Relaxed structures from a DFT study of these cases:
- an O vacancy with 2 N in place of 2 O beside it near the interface of amorphous Al2O3 on amorphous InGaZnO4
- an O vacancy near the interface of amorphous Al2O3 on amorphous InGaZnO4

They can include metastable forms and reference structures, such as a clean host or a free molecule. Learned potentials proposed many of the starting structures, and made any amorphous part.

A periodic cell (Al52Ga20In20N2O155Zn20, charge +2), relaxed in r2SCAN:
269
Lattice="11 0 0 0 11 0 0 0 25.6374" pbc="T T T"
O 7.588 9.506 0.197
Ga 8.3 3.772 0.33
O 0.273 9.927 0.256
In 2.583 3.953 0.526
O 5.699 7.213 0.647
Zn 6.975 0.27 0.702
Zn 3.555 0.529 0.661
Ga 5.697 5.324 1.083
O 8.981 5.343 1.106
In 3.575 7.529 1.088
O 1.391 7.733 1.146
In 9.406 9.093 1.055
O 5.853 3.235 1.168
In 10.957 6.158 1.196
O 3.846 5.4 1.326
O 3.096 2.184 1.644
O 9.084 2.668 1.609
O 3.324 9.828 1.617
O 0.415 0.976 1.75
Zn 10.987 2.898 1.655
Zn 1.448 9.648 1.864
O 0.935 4.472 2.189
O 5.805 0.28 2.349
O 8.757 10.631 2.429
O 9.616 7.566 2.549
Ga 5.752 2.116 2.553
O 6.387 5.579 2.866
Zn 8.435 5.837 2.956
Ga 10.334 0.318 3.062
O 4.28 7.71 3.1
Ga 2.827 2.018 3.437
Zn 8.809 2.901 3.5
O 0.352 9.739 3.501
In 4.239 9.889 3.513
O 0.986 6.716 3.713
O 7.121 2.1 3.804
O 4.572 2.7 3.878
Zn 4.966 4.709 3.957
Ga 1.308 4.878 3.982
Ga 10.686 8 4.004
In 7.342 10.917 4.099
O 2.889 0.377 4.223
Zn 2.817 7.129 4.223
O 9.338 4.559 4.263
In 6.005 7.334 4.309
O 1.622 3.011 4.358
O 10.066 1.477 4.462
O 5.983 9.404 4.502
O 3.182 5.211 4.554
O 7.913 6.918 4.99
Zn 1.545 10.194 5.035
O 2.89 8.824 5.121
O 8.728 10.024 5.437
Ga 5.744 2.433 5.457
O 6.165 4.247 5.511
Zn 0.093 2.946 5.62
O 10.648 8.142 5.818
O 6.649 0.924 5.939
O 0.83 4.892 5.914
In 8.232 5.011 5.948
O 5.071 6.833 6.163
In 2.791 4.033 6.343
In 9.715 0.528 6.417
O 4.161 2.313 6.537
In 8.627 8.232 6.591
O 0.748 10.736 6.723
Zn 0.266 6.515 6.754
In 3.789 8.244 6.915
Zn 2.756 0.923 6.969
O 9.733 2.591 7.016
O 1.498 2.477 7.116
O 4.135 10.396 7.23
Zn 5.615 5.386 7.405
O 9.363 6.316 7.376
In 6.33 10.819 7.628
O 1.712 7.648 7.652
O 7.4 4.444 7.796
O 7.032 8.834 7.843
Ga 0.752 9.242 7.843
O 3.98 4.477 7.997
O 8.424 0.411 8.119
In 8.075 2.558 8.443
Ga 4.401 2.701 8.485
O 6.067 1.848 8.599
In 0.28 3.043 8.713
O 10.101 9.065 8.702
Zn 8.505 5.563 9.017
O 4.141 8.334 9.007
O 3.278 1.2 9.088
Ga 3.799 10.258 9.091
O 5.935 6.067 9.341
O 1.906 9.824 9.252
O 9.479 3.853 9.521
In 6.229 8.114 9.634
Zn 2.314 7.69 9.701
O 10.814 1.294 9.843
O 5.579 10.386 9.836
O 1.744 3.869 9.944
In 9.302 10.88 9.941
Zn 1.545 0.514 10.066
Ga 10.021 7.931 10.239
O 8.348 7.083 10.271
O 4.607 3.324 10.37
O 0.555 6.978 10.443
Zn 6.072 1.413 10.535
Ga 4.81 5.185 10.504
O 8.037 1.521 10.588
O 3.282 6.318 10.8
Ga 2.888 2.9 11.087
In 9.4 2.85 11.439
O 9.787 9.44 11.38
In 1.351 5.334 11.538
O 2.139 1.332 11.684
O 3.187 9.163 11.679
Zn 4.766 10.228 11.794
Zn 7.581 6.276 11.995
O 5.775 8.501 12.007
O 5.562 5.848 12.143
Ga 4.245 7.307 12.123
O 5.16 1.029 12.172
O 0.13 3.611 12.152
O 8.335 4.487 12.265
O 2.922 4.111 12.468
O 9.986 1.223 12.985
Ga 0.898 1.293 13.032
O 8.283 7.847 13.206
Ga 9.79 8.992 13.202
Ga 2.253 9.112 13.273
O 0.522 8.29 13.414
O 3.141 7.339 13.543
O 0.683 5.593 13.614
Ga 5.979 1.323 13.739
Ga 6.672 8.589 13.705
Zn 4.107 4.181 13.847
Al 0.153 3.964 13.886
Al 8.044 4.139 13.937
O 1.49 10.766 13.88
O 6.586 10.397 14.139
N 6.752 2.93 14.246
O 1.052 2.536 14.357
Al 0.709 6.993 14.617
O 7.581 5.669 14.701
O 9.585 3.782 14.767
O 9.502 9.887 14.79
In 9.456 0.98 15.004
N 5.648 3.696 14.974
O 5.726 7.593 15.057
O 3.166 9.279 15.057
Al 5.855 5.643 15.32
Al 3.632 7.532 15.318
O 5.093 1.055 15.412
O 4.081 5.724 15.377
O 10.261 7.246 15.588
Al 1.998 10.479 15.595
O 3.07 3.439 15.81
Al 8.688 6.503 15.825
O 1.964 6.834 15.811
Al 6.297 10.834 15.854
Al 1.444 2.579 16.102
Al 2.498 5.125 16.145
Al 4.6 2.583 16.182
O 0.745 4.342 16.178
O 7.875 0.477 16.325
O 2.238 1.04 16.316
Al 9.881 8.914 16.288
O 8.141 8.085 16.429
O 0.57 9.678 16.357
O 10.528 1.998 16.541
Al 10.067 3.805 16.606
O 5.651 9.567 16.823
O 8.912 5.162 17.004
O 6.387 5.99 17.04
Al 6.428 7.915 16.952
O 4.003 7.689 17.296
O 7.281 2.914 17.47
Al 7.317 4.594 17.664
O 2.821 10.247 17.721
Al 7.76 1.312 17.884
O 4.344 2.087 17.869
O 2.606 5.249 17.91
Al 4.25 9.332 17.853
Al 1.092 9.65 18.049
Al 2.692 1.14 18.129
O 1.54 2.642 18.081
Al 2.793 6.923 18.366
O 10.16 9.114 18.375
O 10.214 3.575 18.468
O 6.391 0.432 18.592
Al 10.853 1.864 18.639
O 1.431 8.019 18.588
Al 1.239 4.366 18.672
O 6.679 8.244 18.735
O 0.825 0.239 18.812
O 9.257 0.929 18.765
O 0.144 5.78 18.832
Al 9.527 5.092 19.321
Al 10.791 7.48 19.287
Al 5.152 1.574 19.425
O 7.564 4.97 19.367
O 9.069 6.915 19.503
Al 7.349 6.854 19.595
O 4.573 9.361 19.642
Al 9.501 10.351 19.557
O 3.397 0.97 19.834
Al 6.372 9.932 19.774
O 3.493 6.758 19.984
O 0.442 1.967 20.43
O 6.059 2.837 20.437
O 1.871 4.302 20.386
O 8.016 10.118 20.406
O 5.95 6.373 20.557
Al 0.956 0.235 20.699
Al 4.843 7.786 20.781
O 2.107 9.836 20.84
O 5.6 0.391 20.859
Al 6.111 4.609 20.915
Al 3.792 10.562 20.924
O 9.852 4.702 20.998
O 0.225 7.488 21.001
O 10.445 10.358 21.019
Al 2.974 5.505 21.12
O 6.261 8.777 21.41
Al 1.29 3.025 21.501
O 4.369 4.539 21.668
Al 6.622 1.674 21.829
Al 1.722 8.231 21.804
Al 0.129 5.811 21.893
O 3.634 8.286 22.033
Al 7.632 9.65 22.093
O 1.886 6.315 22.24
O 8.292 2.354 22.263
O 7.223 4.853 22.35
Al 8.911 4.211 22.438
O 0.973 0.505 22.505
O 2.685 2.446 22.493
O 0.489 4.015 22.69
O 3.886 10.971 22.741
Al 10.61 10.26 22.849
O 7 0.108 22.973
Al 4.125 3.344 22.952
O 9.082 9.093 22.956
O 5.621 2.412 23.125
O 9.798 5.981 23.093
Al 2.454 0.842 23.295
O 0.79 8.906 23.278
O 5.028 6.439 23.595
Al 6.59 5.78 23.741
Al 4.149 7.909 23.661
Al 5.364 10.843 23.737
Al 9.281 7.493 23.776
Al 8.732 1.745 23.889
O 10.011 0.539 24.184
O 9.34 3.562 24.221
O 7.584 7.195 24.193
O 5.368 9.135 24.231
Al 0.127 3.944 24.378
O 4.059 3.463 24.707
O 2.83 8.07 24.78
O 2.144 0.515 24.953
Al 5.721 2.644 25.032
Al 1.047 8.421 25.025
O 6.709 4.635 25.12
O 5.213 0.813 25.229
O 7.513 1.968 25.178
O 1.008 5.168 25.248
O 10.276 7.686 25.231
Al 6.562 8.252 25.203
O 0.606 2.577 25.365
Al 0.45 0.747 25.515

A periodic cell (Al52Ga20In20N2O155Zn20, charge +3, net moment 1 μB), relaxed in r2SCAN:
269
Lattice="11 0 0 0 11 0 0 0 25.6374" pbc="T T T"
Ga 8.274 3.735 0.092
O 7.588 9.467 0.21
O 0.296 9.908 0.224
In 2.608 3.974 0.472
O 5.726 7.183 0.638
Zn 6.868 0.158 0.75
Zn 3.533 0.555 0.694
In 9.427 9.101 1.034
O 5.822 3.236 1.15
Ga 5.703 5.303 1.073
In 3.62 7.54 1.072
O 1.437 7.731 1.141
O 8.998 5.22 1.153
In 0.017 6.162 1.224
O 3.854 5.402 1.325
O 3.027 2.218 1.648
Zn 0.095 2.897 1.599
O 9.138 3.021 1.614
O 3.334 9.84 1.625
O 0.28 0.982 1.685
Zn 1.461 9.645 1.831
O 0.937 4.485 2.208
O 5.762 0.291 2.389
O 8.738 10.631 2.421
O 9.614 7.531 2.523
Ga 5.793 2.138 2.553
O 6.401 5.577 2.859
Zn 8.419 5.86 3.013
Ga 10.318 0.3 3.072
O 4.304 7.724 3.092
Ga 2.843 2.054 3.452
O 0.349 9.736 3.467
In 4.235 9.908 3.526
Zn 8.858 2.927 3.556
O 7.2 2.082 3.733
O 0.996 6.729 3.683
O 4.601 2.713 3.871
Zn 4.968 4.734 3.952
Ga 1.322 4.895 3.988
Ga 10.684 7.993 3.98
In 7.335 10.928 4.107
O 2.876 0.402 4.215
Zn 2.825 7.147 4.195
O 9.351 4.598 4.286
In 6.009 7.353 4.311
O 10.089 1.498 4.447
O 1.638 3.038 4.384
O 5.976 9.42 4.533
O 3.191 5.235 4.562
O 7.917 6.936 4.991
Zn 1.537 10.205 5.008
O 2.889 8.841 5.097
O 8.735 10.07 5.445
Ga 5.691 2.464 5.488
O 6.17 4.256 5.502
Zn 0.1 2.982 5.638
O 10.635 8.156 5.785
O 6.617 0.964 5.91
O 0.825 4.934 5.907
In 8.232 5.029 5.97
O 5.075 6.848 6.163
In 9.717 0.575 6.43
In 2.767 4.084 6.368
O 4.113 2.352 6.544
In 8.636 8.27 6.594
Zn 0.245 6.546 6.744
O 0.761 10.773 6.702
In 3.808 8.283 6.888
Zn 2.7 0.955 6.972
O 9.691 2.647 6.995
O 1.464 2.53 7.134
O 4.128 10.422 7.211
Zn 5.607 5.412 7.408
O 9.354 6.34 7.392
O 1.706 7.69 7.602
In 6.312 10.851 7.601
O 7.373 4.467 7.802
O 7.02 8.87 7.827
Ga 0.748 9.288 7.831
O 3.966 4.515 8.023
O 8.396 0.442 8.109
In 8.046 2.575 8.447
Ga 4.358 2.719 8.492
O 6.033 1.875 8.572
O 10.066 9.072 8.619
In 0.233 3.062 8.739
Zn 8.484 5.556 9.024
O 4.139 8.36 8.995
O 3.251 1.203 9.061
Ga 3.784 10.277 9.07
O 5.901 6.097 9.349
O 1.894 9.819 9.265
O 9.418 3.842 9.566
Zn 2.255 7.662 9.583
In 6.236 8.142 9.612
O 10.824 1.243 9.715
O 5.544 10.424 9.847
O 1.716 3.866 9.946
In 9.283 10.909 9.939
Zn 1.547 0.536 10.073
Ga 9.964 7.917 10.135
O 0.493 6.965 10.348
O 8.295 7.073 10.262
O 4.572 3.348 10.361
Ga 4.71 5.223 10.434
Zn 6.039 1.439 10.502
O 7.999 1.518 10.586
O 3.221 6.399 10.749
Ga 2.875 2.935 11.126
O 9.753 9.396 11.3
In 9.291 2.86 11.523
In 1.265 5.355 11.487
O 2.146 1.353 11.688
O 3.197 9.216 11.762
Zn 4.793 10.294 11.807
Zn 7.498 6.259 12.004
Ga 4.189 7.502 11.977
O 5.799 8.543 11.989
O 10.964 3.788 12.136
O 5.418 5.868 12.131
O 5.161 1.113 12.176
O 2.864 4.195 12.432
O 8.075 4.433 12.367
O 10.075 1.23 12.84
Ga 0.935 1.277 13.071
Ga 9.774 8.917 13.092
O 8.228 7.792 13.188
Ga 2.211 9.139 13.322
O 0.534 8.239 13.396
Zn 3.944 5.236 13.496
O 3.298 7.248 13.543
O 0.815 5.584 13.64
Ga 6.086 1.256 13.689
Ga 6.646 8.568 13.752
Al 0.16 4.002 13.879
O 1.472 10.758 13.94
N 7.591 2.284 14.093
Al 8.062 4.119 14.075
O 6.418 10.367 14.19
O 1.094 2.599 14.309
Al 0.698 6.959 14.644
O 9.502 9.927 14.579
O 9.645 3.962 14.815
In 9.325 1.04 14.862
O 7.471 5.572 14.921
O 3.091 9.222 15.046
O 5.763 7.666 15.204
O 5.318 1.368 15.418
O 4.177 5.704 15.377
Al 3.655 7.536 15.378
O 10.222 7.223 15.543
Al 1.96 10.437 15.685
O 3.076 3.415 15.838
Al 5.893 5.77 15.801
O 2.002 6.766 15.78
Al 6.258 10.931 15.905
Al 8.676 6.48 16.008
Al 9.85 8.966 16.048
Al 1.419 2.52 16.099
Al 2.467 5.049 16.175
O 2.279 1.007 16.314
O 7.926 0.231 16.36
O 10.573 1.9 16.384
Al 4.541 2.658 16.413
O 0.739 4.268 16.359
O 8.219 8.218 16.356
O 0.474 9.659 16.388
N 5.841 4.005 16.58
Al 9.936 3.613 16.684
O 5.531 9.704 16.86
Al 6.562 8.219 16.977
O 8.935 5.133 17.136
O 8.141 2.776 17.194
O 3.972 7.663 17.304
O 6.653 6.398 17.351
Al 7.348 4.279 17.624
O 2.732 10.14 17.675
Al 7.963 1.162 17.859
O 2.638 5.208 17.923
Al 4.188 9.292 17.91
O 4.275 1.885 17.955
O 1.55 2.538 18.123
Al 0.986 9.566 18.11
Al 2.626 1.017 18.191
Al 2.775 6.876 18.388
O 10.302 3.482 18.534
O 6.498 0.531 18.647
Al 1.186 4.307 18.578
O 1.402 7.932 18.572
O 10.208 9.075 18.584
O 6.812 8.492 18.744
O 9.376 0.826 18.83
Al 10.927 1.802 18.776
O 0.898 0.192 18.872
O 0.134 5.725 18.866
Al 7.25 6.771 19.161
O 7.502 4.722 19.324
Al 9.497 5.018 19.275
Al 10.725 7.41 19.282
O 8.978 6.798 19.352
Al 5.107 1.473 19.493
O 4.598 9.33 19.663
Al 9.513 10.28 19.685
Al 6.42 9.955 19.826
O 3.379 0.808 19.927
O 3.505 6.76 19.994
O 1.889 4.26 20.334
O 5.99 6.38 20.35
O 5.981 2.809 20.421
O 0.474 1.895 20.531
O 8.026 10.179 20.539
Al 0.996 0.173 20.771
Al 6.166 4.621 20.776
Al 4.897 7.748 20.784
O 2.054 9.716 20.848
O 5.647 0.348 20.928
O 9.805 4.66 20.989
O 0.148 7.433 21
Al 3.748 10.371 21.013
Al 2.979 5.465 21.066
O 10.465 10.344 21.116
Al 1.342 3.027 21.486
O 6.251 8.771 21.49
O 4.408 4.556 21.636
Al 6.595 1.707 21.756
Al 0.112 5.762 21.848
Al 1.677 8.145 21.778
O 3.667 8.346 22.003
O 1.9 6.301 22.181
Al 7.649 9.584 22.155
O 8.253 2.293 22.25
O 7.202 4.822 22.288
Al 8.87 4.12 22.402
O 2.721 2.427 22.485
O 1.032 0.402 22.586
O 0.544 4.023 22.661
O 3.9 10.936 22.79
Al 4.161 3.342 22.901
Al 10.639 10.188 22.892
O 9.096 9.046 23.014
O 7.125 0.101 23.115
O 5.618 2.335 23.129
O 9.869 5.967 23.108
Al 2.494 0.851 23.331
O 0.776 8.797 23.291
O 5.066 6.493 23.533
Al 4.176 7.956 23.628
Al 6.598 5.77 23.666
Al 8.481 1.361 23.776
Al 9.33 7.445 23.787
Al 5.39 10.859 23.752
O 9.961 0.454 24.173
O 9.32 3.655 24.162
O 7.624 7.137 24.205
O 5.408 9.149 24.246
Al 0.094 3.978 24.326
O 4.075 3.469 24.667
O 2.872 8.072 24.774
O 2.148 0.56 24.991
Al 5.7 2.628 25.028
Al 1.079 8.378 25.022
O 6.682 4.623 25.068
O 7.529 1.953 25.192
Al 6.587 8.206 25.177
O 5.218 0.805 25.264
O 0.542 2.577 25.305
O 1.012 5.155 25.257
O 10.279 7.634 25.289
Al 0.411 0.748 25.451

A periodic cell (Al52Ga20In20N2O155Zn20, charge +4), relaxed in r2SCAN:
269
Lattice="11 0 0 0 11 0 0 0 25.6374" pbc="T T T"
O 0.238 9.922 0.236
Ga 8.318 3.691 0.329
O 7.561 9.495 0.255
O 5.535 7.179 0.379
In 2.562 3.943 0.528
Zn 3.554 0.535 0.672
Zn 6.937 0.25 0.777
Ga 5.672 5.337 1.017
O 8.897 5.318 1.026
In 3.512 7.516 1.119
O 1.358 7.734 1.137
In 9.395 9.097 1.063
O 5.936 3.293 1.188
In 10.906 6.142 1.152
O 3.826 5.38 1.36
O 9.135 2.644 1.638
O 3.133 2.189 1.681
Zn 0.033 2.886 1.702
O 3.27 9.89 1.702
O 0.426 0.95 1.758
Zn 1.398 9.671 1.851
O 0.913 4.517 2.176
O 5.761 0.323 2.418
O 8.697 10.654 2.417
O 9.59 7.528 2.51
Ga 5.713 2.166 2.56
O 6.352 5.689 2.793
Zn 8.377 5.824 2.88
Ga 10.277 0.344 3.042
O 4.276 7.747 3.095
Ga 2.821 2.054 3.472
Zn 8.815 2.933 3.511
O 0.282 9.74 3.475
In 4.174 9.936 3.582
O 0.991 6.74 3.734
O 7.096 2.176 3.806
O 4.556 2.767 3.894
Zn 4.932 4.785 3.883
Ga 1.287 4.905 3.983
Ga 10.643 7.977 3.971
In 7.29 10.972 4.116
O 9.317 4.63 4.213
Zn 2.819 7.149 4.239
O 1.54 3.036 4.276
In 5.993 7.398 4.32
O 2.86 0.483 4.457
O 10.032 1.494 4.454
O 3.163 5.228 4.578
O 5.916 9.471 4.577
O 7.89 6.992 4.994
Zn 1.412 10.143 5.04
O 2.851 8.87 5.106
Ga 5.801 2.556 5.436
O 8.67 10.059 5.425
O 6.164 4.382 5.459
Zn 0.148 2.915 5.625
O 10.616 8.167 5.777
O 0.834 4.912 5.944
In 8.248 5.087 5.912
O 6.693 1.046 5.971
O 5.017 6.882 6.154
In 9.665 0.554 6.397
In 2.804 4.152 6.425
Zn 2.896 0.985 6.567
O 4.234 2.467 6.558
In 8.615 8.279 6.579
Zn 0.249 6.56 6.725
O 0.65 10.75 6.71
In 3.782 8.326 6.9
O 9.781 2.612 7.017
O 1.588 2.476 7.071
O 4.147 10.481 7.189
Zn 5.635 5.422 7.343
O 9.354 6.364 7.37
O 1.683 7.719 7.623
In 6.337 10.892 7.618
O 7.408 4.467 7.748
O 7.026 8.907 7.823
Ga 0.719 9.314 7.87
O 8.422 0.461 8.133
O 4.008 4.554 8.121
In 8.075 2.591 8.414
Ga 4.375 2.706 8.517
O 6.07 1.906 8.632
In 0.281 3.006 8.653
O 10.065 9.086 8.72
Zn 8.521 5.562 8.987
O 4.115 8.417 8.997
Ga 3.767 10.358 9.039
O 3.297 1.245 9.164
O 5.937 6.141 9.294
O 1.887 9.863 9.27
O 9.468 3.843 9.522
Zn 2.241 7.692 9.602
In 6.222 8.181 9.582
O 5.553 10.441 9.83
O 10.792 1.315 9.871
O 1.694 3.847 9.929
In 9.298 10.87 9.948
Zn 1.548 0.582 10.053
Ga 9.971 7.928 10.234
Ga 4.671 5.24 10.264
O 8.316 7.059 10.271
O 4.566 3.37 10.41
O 0.498 6.962 10.394
Zn 6.077 1.464 10.541
O 8.026 1.457 10.652
O 3.219 6.386 10.724
Ga 2.864 2.931 11.122
In 9.413 2.776 11.415
O 9.779 9.414 11.398
In 1.185 5.3 11.474
O 2.165 1.331 11.709
Zn 4.785 10.294 11.732
O 3.202 9.207 11.764
Zn 7.491 6.211 11.905
Ga 4.199 7.497 11.931
O 5.812 8.547 11.963
O 5.43 5.856 12.068
O 5.177 1.09 12.2
O 0.057 3.587 12.197
O 8.159 4.363 12.233
O 2.736 4.158 12.487
O 10.049 1.113 13.003
Ga 0.947 1.248 13.06
O 8.289 7.8 13.215
Ga 9.803 8.953 13.207
Ga 2.25 9.152 13.341
Zn 3.947 5.232 13.352
O 0.572 8.276 13.443
O 3.312 7.222 13.505
O 0.536 5.599 13.581
Ga 6.685 8.565 13.682
Ga 5.915 1.201 13.802
Al 0.183 3.93 13.939
Al 8.088 4.17 13.927
O 1.545 10.772 14.001
O 6.59 10.373 14.173
O 1.083 2.493 14.374
N 6.587 3.047 14.408
Al 0.729 6.949 14.621
O 7.596 5.662 14.702
O 9.543 3.634 14.759
O 9.535 9.803 14.831
In 9.648 0.868 15.039
O 3.195 9.209 15.046
O 5.767 7.577 15.087
N 5.891 3.55 15.322
O 4.212 5.609 15.296
Al 3.723 7.503 15.319
Al 5.952 5.716 15.437
O 5.103 0.99 15.474
O 2.074 6.736 15.706
O 10.332 7.203 15.653
Al 2.088 10.431 15.73
Al 8.742 6.492 15.835
O 3.098 3.404 15.887
Al 6.369 10.802 15.913
Al 1.471 2.546 16.121
O 0.745 4.317 16.096
Al 2.552 5.067 16.152
O 7.905 0.588 16.26
Al 4.462 2.41 16.314
Al 9.955 8.863 16.339
O 2.335 1.042 16.381
O 8.199 8.063 16.449
O 0.613 9.64 16.421
O 10.632 1.943 16.553
Al 10.09 3.75 16.623
O 5.701 9.528 16.837
O 8.916 5.1 16.924
Al 6.513 7.924 17.03
O 6.458 5.99 17.125
O 4.082 7.637 17.313
O 7.12 2.88 17.453
Al 7.382 4.536 17.698
O 2.829 10.149 17.667
Al 7.752 1.309 17.9
O 2.752 5.25 17.92
Al 4.301 9.302 17.881
O 4.282 1.983 17.998
O 1.512 2.67 18.126
Al 1.127 9.552 18.137
Al 2.638 1.058 18.245
O 9.921 3.409 18.424
O 10.242 9.028 18.427
Al 2.98 6.891 18.511
O 6.407 0.386 18.59
Al 10.817 1.837 18.642
O 1.499 7.867 18.578
O 9.265 0.813 18.717
O 0.894 0.24 18.785
Al 1.511 4.336 18.785
O 6.788 8.23 18.775
O 0.224 5.546 18.87
Al 10.866 7.307 19.259
O 7.613 4.86 19.399
Al 9.57 4.926 19.373
O 9.146 6.761 19.383
Al 5.133 1.441 19.515
Al 7.422 6.782 19.559
O 4.6 9.382 19.615
Al 9.489 10.261 19.568
Al 6.364 9.848 19.827
O 3.365 0.828 19.945
O 3.595 6.694 20.164
O 0.433 1.96 20.43
O 6.05 2.776 20.449
O 8.022 10.046 20.43
O 2.024 4.226 20.477
O 6.057 6.288 20.532
Al 0.96 0.217 20.685
O 1.981 9.717 20.724
O 5.693 0.332 20.914
Al 6.182 4.531 20.892
O 0.219 7.377 20.986
Al 3.717 10.3 20.985
O 10.43 10.373 21.02
O 9.886 4.629 21.057
Al 3.035 5.448 21.278
Al 4.99 7.52 21.254
Al 1.297 2.971 21.541
O 6.291 8.741 21.487
Al 6.671 1.639 21.8
O 4.455 4.485 21.776
Al 1.675 8.191 21.785
Al 0.142 5.766 21.955
O 3.605 8.514 22.015
Al 7.66 9.647 22.131
O 8.291 2.365 22.249
O 1.915 6.333 22.3
O 7.219 4.83 22.359
O 1.007 0.453 22.483
O 2.68 2.4 22.527
Al 8.897 4.194 22.486
O 0.563 4.022 22.72
Al 10.615 10.244 22.843
O 3.891 10.962 22.758
O 7.141 0.145 23.036
Al 4.147 3.224 22.967
O 9.104 9.072 22.975
O 9.782 5.956 23.115
O 5.072 6.761 23.061
O 5.596 2.215 23.15
Al 2.46 0.799 23.311
O 0.78 8.875 23.264
Al 6.498 5.847 23.64
Al 5.411 0.035 23.719
Al 4.126 8.164 23.671
Al 9.254 7.468 23.787
Al 8.675 1.659 23.851
O 10.027 0.538 24.163
O 9.356 3.526 24.218
O 7.531 7.216 24.159
O 5.395 9.289 24.233
Al 0.129 3.918 24.391
O 4.061 3.445 24.709
O 2.829 8.117 24.799
O 2.139 0.486 24.969
O 6.527 4.664 24.993
Al 1.021 8.418 25.02
Al 5.741 2.7 25.066
O 7.524 2.015 25.188
O 1 5.17 25.236
O 10.248 7.674 25.236
Al 6.542 8.312 25.166
O 5.242 0.859 25.312
O 0.643 2.574 25.392
Al 0.442 0.745 25.515
